Relaxed structures from a DFT study of these cases:
- rutile TiO2 with 1 Er for Ti and 1 Ta for Ti in 8 formula units; lowest arrangement found, stress-free
- anatase TiO2 with 1 Er for Ti and 1 Ta for Ti in 8 formula units; lowest arrangement found, stress-free
- α-PbO2-type TiO2 with 1 Er for Ti and 1 Ta for Ti in 8 formula units; lowest arrangement found, stress-free

They can include metastable forms, forms that only their symmetry keeps from distorting, and reference structures, such as a clean host or a free molecule. Many lattices were held, and may come from another functional. Learned potentials proposed many of the starting structures, and made any amorphous part.

A crystal, started in the rutile structure (ErTaTi6O16), loosely relaxed in PBEsol with the lattice free:
{"group": "Cm", "cell": {"a": 13.809, "b": 6.538, "c": 6.698, "beta": 118.68}, "sites": [["Er", "2a", 0.3806, 0, 0.8838], ["O", "2a", 0.1223, 0.5, 0.431], ["O", "2a", 0.126, 0.5, 0.8188], ["O", "2a", 0.1287, 0, 0.9348], ["O", "2a", 0.1295, 0, 0.3307], ["O", "2a", 0.3738, 0, 0.5559], ["O", "2a", 0.3757, 0, 0.1978], ["O", "2a", 0.3764, 0.5, 0.6931], ["O", "2a", 0.3805, 0.5, 0.0775], ["O", "4b", 0.0213, 0.2924, 0.0202], ["O", "4b", 0.2368, 0.2058, 0.7387], ["O", "4b", 0.2552, 0.3056, 0.2545], ["O", "4b", 0.4959, 0.3039, 0.4993], ["Ta", "2a", 0.1209, 0, 0.6363], ["Ti", "2a", 0.1291, 0.5, 0.0961], ["Ti", "2a", 0.2417, 0.5, 0.714], ["Ti", "2a", 0.2494, 0, 0.27], ["Ti", "2a", 0.3696, 0.5, 0.3468], ["Ti", "2a", 0.4934, 0, 0.4818], ["Ti", "2a", 0.4969, 0.5, 0.9969]]}

A crystal, started in the rutile structure (ErTaTi6O16), relaxed in PBEsol with the lattice free:
{"group": "Cm", "cell": {"a": 13.817, "b": 6.528, "c": 6.74, "beta": 119.03}, "sites": [["Er", "2a", 0.3748, 0.5, 0.373], ["O", "2a", 0.1207, 0, 0.928], ["O", "2a", 0.1223, 0, 0.3179], ["O", "2a", 0.1246, 0.5, 0.4336], ["O", "2a", 0.1294, 0.5, 0.8226], ["O", "2a", 0.3707, 0, 0.1721], ["O", "2a", 0.3743, 0.5, 0.0533], ["O", "2a", 0.3745, 0.5, 0.693], ["O", "2a", 0.375, 0, 0.5631], ["O", "4b", 0.0176, 0.2051, 0.5173], ["O", "4b", 0.2307, 0.2977, 0.2341], ["O", "4b", 0.2536, 0.1947, 0.7501], ["O", "4b", 0.4954, 0.1942, 0.9965], ["Ta", "2a", 0.2482, 0, 0.2362], ["Ti", "2a", 0.0109, 0.5, 0.5389], ["Ti", "2a", 0.1152, 0.5, 0.1534], ["Ti", "2a", 0.1265, 0, 0.5993], ["Ti", "2a", 0.2542, 0.5, 0.7671], ["Ti", "2a", 0.3717, 0, 0.8767], ["Ti", "2a", 0.4953, 0.5, 0.9785]]}

A crystal, started in the rutile structure (ErTaTi6O16), relaxed in r2SCAN+rVV10 with the lattice free:
{"group": "Cm", "cell": {"a": 13.834, "b": 6.525, "c": 6.706, "beta": 118.84}, "sites": [["Er", "2a", 0.3749, 0.5, 0.3735], ["O", "2a", 0.1212, 0, 0.9267], ["O", "2a", 0.1225, 0, 0.3186], ["O", "2a", 0.1253, 0.5, 0.4333], ["O", "2a", 0.1288, 0.5, 0.8234], ["O", "2a", 0.3713, 0, 0.1741], ["O", "2a", 0.3742, 0.5, 0.0533], ["O", "2a", 0.3747, 0.5, 0.6937], ["O", "2a", 0.3749, 0, 0.5644], ["O", "4b", 0.0173, 0.2054, 0.517], ["O", "4b", 0.2311, 0.2974, 0.2343], ["O", "4b", 0.2535, 0.1947, 0.7508], ["O", "4b", 0.4956, 0.1944, 0.9966], ["Ta", "2a", 0.2476, 0, 0.2351], ["Ti", "2a", 0.0106, 0.5, 0.5364], ["Ti", "2a", 0.1156, 0.5, 0.1496], ["Ti", "2a", 0.1262, 0, 0.6031], ["Ti", "2a", 0.2534, 0.5, 0.7653], ["Ti", "2a", 0.3718, 0, 0.8742], ["Ti", "2a", 0.4948, 0.5, 0.9807]]}

A crystal, started in the rutile structure (ErTaTi6O16), relaxed in LDA with the lattice free:
{"group": "Cm", "cell": {"a": 13.699, "b": 6.486, "c": 6.642, "beta": 118.92}, "sites": [["Er", "2a", 0.3751, 0.5, 0.3742], ["O", "2a", 0.1208, 0, 0.9244], ["O", "2a", 0.1226, 0, 0.3183], ["O", "2a", 0.1254, 0.5, 0.4337], ["O", "2a", 0.1285, 0.5, 0.8244], ["O", "2a", 0.3736, 0, 0.1771], ["O", "2a", 0.3737, 0.5, 0.6928], ["O", "2a", 0.3747, 0.5, 0.0543], ["O", "2a", 0.3747, 0, 0.5658], ["O", "4b", 0.0176, 0.2057, 0.5176], ["O", "4b", 0.2309, 0.2979, 0.233], ["O", "4b", 0.2536, 0.195, 0.7524], ["O", "4b", 0.4955, 0.195, 0.9959], ["Ta", "2a", 0.2476, 0, 0.2347], ["Ti", "2a", 0.0095, 0.5, 0.5332], ["Ti", "2a", 0.1154, 0.5, 0.1468], ["Ti", "2a", 0.1269, 0, 0.6058], ["Ti", "2a", 0.2523, 0.5, 0.764], ["Ti", "2a", 0.3722, 0, 0.8736], ["Ti", "2a", 0.4944, 0.5, 0.9818]]}

A crystal, started in the columbite structure (ErTaTi6O16), loosely relaxed in PBEsol with the lattice free:
{"group": "C2", "cell": {"a": 9.316, "b": 11.096, "c": 4.962, "beta": 91.35}, "sites": [["Er", "2a", 0, 0.3973, 0], ["O", "4c", 0.1082, 0.9458, 0.3323], ["O", "4c", 0.1145, 0.5638, 0.8317], ["O", "4c", 0.1164, 0.0578, 0.8255], ["O", "4c", 0.1251, 0.445, 0.363], ["O", "4c", 0.1277, 0.6885, 0.3366], ["O", "4c", 0.1328, 0.1966, 0.303], ["O", "4c", 0.1334, 0.8096, 0.8413], ["O", "4c", 0.1557, 0.2954, 0.7937], ["Ta", "2b", 0, 0.0981, 0.5], ["Ti", "2a", 0, 0.9099, 0], ["Ti", "2b", 0, 0.5833, 0.5], ["Ti", "4c", 0.2371, 0.6627, 0.0212], ["Ti", "4c", 0.2425, 0.8395, 0.5057]]}

A crystal, started in the columbite structure (ErTaTi6O16), loosely relaxed in PBEsol with the lattice free:
{"group": "C2", "cell": {"a": 9.32, "b": 11.144, "c": 4.966, "beta": 91.05}, "sites": [["Er", "2a", 0, 0.8918, 0], ["O", "4c", 0.1117, 0.4329, 0.3333], ["O", "4c", 0.1125, 0.5478, 0.8271], ["O", "4c", 0.1157, 0.0549, 0.8298], ["O", "4c", 0.1239, 0.9335, 0.3665], ["O", "4c", 0.1293, 0.1764, 0.3305], ["O", "4c", 0.1316, 0.6837, 0.3139], ["O", "4c", 0.1349, 0.2978, 0.8353], ["O", "4c", 0.1562, 0.7858, 0.8071], ["Ta", "2a", 0, 0.4031, 0], ["Ti", "2b", 0, 0.0764, 0.5], ["Ti", "2b", 0, 0.5885, 0.5], ["Ti", "4c", 0.2438, 0.1499, 0.0143], ["Ti", "4c", 0.2498, 0.3252, 0.5013]]}

A crystal, started in the columbite structure (1 Er, 16 O, 1 Ta and 6 Ti atoms), loosely relaxed in PBEsol with the lattice free:
24
Lattice="-0.0297 0.0025 4.9515 4.6853 5.588 -0.0248 -4.6552 5.5633 0.0302" pbc="T T T"
O 3.834 5.059 0.227
O -1.268 2.16 0.373
O -1.076 4.912 0.436
O -1.226 7.65 0.424
Ta 0.046 1.015 1.192
Ti -2.278 3.779 1.25
Er 2.355 3.932 1.237
Ti -0.013 6.565 1.328
O 1.292 2.116 2.089
O -3.57 4.921 2.055
O 1.279 7.722 2.103
O 0.866 5.067 2.207
O 3.566 6.212 2.744
O -1.301 3.43 2.854
O -1.117 6.285 2.907
O -1.136 8.987 3.056
Ti -0.077 4.574 3.731
Ti 2.243 7.344 3.694
Ti 0.111 10.132 3.689
Ti -2.258 7.429 3.775
O 1.165 3.427 4.398
O -3.527 6.27 4.548
O 1.333 8.992 4.536
O 1.105 6.226 4.65

A crystal, started in the columbite structure (ErTaTi6O16), loosely relaxed in PBEsol with the lattice free:
{"group": "C2", "cell": {"a": 9.346, "b": 11.128, "c": 4.948, "beta": 91.52}, "sites": [["Er", "2a", 0, 0.6069, 0], ["O", "4c", 0.1098, 0.0549, 0.3304], ["O", "4c", 0.1138, 0.9415, 0.8238], ["O", "4c", 0.116, 0.4378, 0.8368], ["O", "4c", 0.1239, 0.5559, 0.3635], ["O", "4c", 0.1299, 0.8053, 0.304], ["O", "4c", 0.1307, 0.3096, 0.3334], ["O", "4c", 0.1323, 0.1896, 0.8341], ["O", "4c", 0.1579, 0.7044, 0.7983], ["Ta", "2b", 0, 0.4151, 0.5], ["Ti", "2a", 0, 0.0894, 0], ["Ti", "2b", 0, 0.9039, 0.5], ["Ti", "4c", 0.2373, 0.1602, 0.503], ["Ti", "4c", 0.2457, 0.8376, 0.9911]]}

A crystal, started in the columbite structure (1 Er, 16 O, 1 Ta and 6 Ti atoms), loosely relaxed in PBEsol with the lattice free:
24
Lattice="0.0416 -0.0071 4.9603 4.6799 5.5898 0.0304 -4.6399 5.5566 -0.0465" pbc="T T T"
O -1.425 7.841 0.261
O -1.057 4.835 0.418
O 3.624 4.921 0.391
O -1.197 2.111 0.458
Ti 0.128 0.94 1.249
Ti 2.335 3.792 1.191
Ti -2.26 3.795 1.294
Er -0.013 6.659 1.286
O 1.284 2.1 2.077
O 1.113 4.842 2.124
O -3.557 4.9 2.082
O 1.5 7.834 2.211
O -1.154 8.963 2.77
O -1.168 3.442 2.917
O 3.708 6.174 2.923
O -1.116 6.162 3.086
Ti 0.063 4.59 3.727
Ti -2.334 7.362 3.702
Ti 0.041 10.049 3.718
Ta 2.496 7.377 3.791
O 1.208 6.172 4.451
O 1.262 3.484 4.575
O -3.555 6.18 4.55
O 1.336 8.971 4.663

A crystal, started in the columbite structure (1 Er, 16 O, 1 Ta and 6 Ti atoms), relaxed in PBEsol with the lattice free:
24
Lattice="0.1579 0.0009 4.9511 4.6464 5.4015 0.1483 -4.6433 5.4 -0.1455" pbc="T T T"
O -1.282 7.569 0.037
O 1.203 8.36 0.252
O -1.15 2.092 0.492
O -1.028 4.885 0.468
O 3.46 4.849 0.669
Ti 2.204 3.661 1.241
Ti 0.022 0.828 1.303
Ta 0.023 6.724 1.302
Ti -2.161 3.657 1.36
O -3.427 4.843 1.927
O 1.187 2.094 2.108
O 1.064 4.889 2.129
O -1.162 8.365 2.351
O 1.322 7.569 2.568
O -0.997 5.977 2.85
O -1.232 3.35 3.059
O 3.641 5.954 3.083
Ti -2.39 7.085 3.526
Ti 0.097 4.499 3.776
Er 0.1 9.441 3.778
Ti 2.589 7.082 4.032
O 1.429 3.353 4.49
O -3.443 5.954 4.468
O 1.193 5.976 4.702

A crystal, started in the columbite structure (ErTaTi6O16), loosely relaxed in r2SCAN+rVV10 with the lattice free:
{"group": "C2", "cell": {"a": 9.289, "b": 10.823, "c": 4.961, "beta": 93.5}, "sites": [["Er", "2a", 0, 0.1227, 0], ["O", "4c", 0.1102, 0.5457, 0.3376], ["O", "4c", 0.115, 0.4442, 0.8181], ["O", "4c", 0.1164, 0.9458, 0.8368], ["O", "4c", 0.1231, 0.8042, 0.344], ["O", "4c", 0.1269, 0.049, 0.3503], ["O", "4c", 0.1322, 0.2224, 0.7229], ["O", "4c", 0.1358, 0.2975, 0.2549], ["O", "4c", 0.1402, 0.6875, 0.863], ["Ta", "2b", 0, 0.3756, 0.5], ["Ti", "2a", 0, 0.5811, 0], ["Ti", "2b", 0, 0.9209, 0.5], ["Ti", "4c", 0.2326, 0.8415, 0.0343], ["Ti", "4c", 0.2356, 0.6585, 0.5246]]}

A crystal, started in the columbite structure (1 Er, 16 O, 1 Ta and 6 Ti atoms), loosely relaxed in LDA with the lattice free:
24
Lattice="0.1605 0.0007 4.9154 4.6121 5.3349 0.1506 -4.6107 5.3347 -0.1481" pbc="T T T"
O -1.275 7.488 0.015
O 1.186 8.247 0.273
O -1.134 2.085 0.488
O -1.018 4.843 0.473
O 3.43 4.803 0.66
Ti 2.179 3.61 1.222
Ti 0.021 0.806 1.293
Ta 0.022 6.645 1.292
Ti -2.136 3.608 1.361
O -3.396 4.797 1.917
O 1.173 2.086 2.092
O 1.055 4.846 2.107
O -1.144 8.25 2.311
O 1.316 7.487 2.571
O -0.989 5.895 2.84
O -1.221 3.304 3.041
O 3.616 5.864 3.062
Ti -2.378 6.993 3.49
Ti 0.099 4.454 3.749
Er 0.101 9.311 3.751
Ti 2.58 6.99 4.012
O -3.416 5.866 4.434
O 1.422 3.307 4.454
O 1.188 5.894 4.658
